Relaxed point defects in MgRh3B2 (P6/mmm)

Each is one defect in a periodic cell, named by the atoms that it adds and removes. Nearby atoms may have rearranged, and its site needn't be the most stable one. Unless it was free, the lattice is the bulk crystal's, which may come from another functional.

One Mg vacancy (B18Mg8Rh27), relaxed in r2SCAN:
53
Lattice="0 -9.5152 0 -8.2404 4.7576 0 -2.7468 -4.7576 -8.6037" pbc="T T T"
Mg -8.24 -4.758 -8.523
Rh -4.142 -11.856 -7.179
Rh -8.196 -9.515 -7.179
Rh -2.75 -9.515 -7.164
Rh -4.142 -7.175 -7.179
Rh -9.591 -7.098 -7.164
Rh -6.865 -7.139 -7.164
Rh -5.538 -4.758 -7.164
Rh -9.591 -2.418 -7.164
Rh -6.865 -2.376 -7.164
Mg -2.747 -4.758 -6.352
Mg -5.494 -9.515 -5.758
B -2.745 -11.108 -5.737
B -8.247 -7.931 -5.737
B -2.745 -7.923 -5.737
B -5.488 -6.339 -5.737
B -5.488 -3.176 -5.737
B -8.247 -1.584 -5.737
Mg -8.24 -4.758 -5.526
Rh -2.764 -9.515 -4.291
Rh -6.859 -7.151 -4.291
Rh -4.129 -7.151 -4.313
Rh -1.373 -7.136 -4.302
Rh -5.494 -4.758 -4.302
Rh -6.859 -2.364 -4.291
Rh -4.129 -2.364 -4.313
Rh -1.373 -2.379 -4.302
Rh -8.224 0 -4.313
Mg -2.747 -4.758 -3.077
B -2.74 -7.931 -2.867
B -5.499 -6.339 -2.867
B -5.499 -3.176 -2.867
B -8.242 -1.593 -2.867
B -2.74 -1.584 -2.867
B -8.242 1.593 -2.867
Mg -5.494 0 -2.846
Mg -8.24 -4.758 -2.252
Rh -4.122 -7.139 -1.44
Rh -1.396 -7.098 -1.44
Rh -5.449 -4.758 -1.44
Rh -4.122 -2.376 -1.44
Rh -1.396 -2.418 -1.44
Rh -6.845 -2.341 -1.425
Rh -8.237 0 -1.44
Rh -2.791 0 -1.425
Rh -6.845 2.341 -1.425
Mg -2.747 -4.758 -0.081
B 0 -6.36 0
B -5.508 -3.18 0
B 0 -3.155 0
B -2.733 -1.578 0
B -2.733 1.578 0
B -5.508 3.18 0
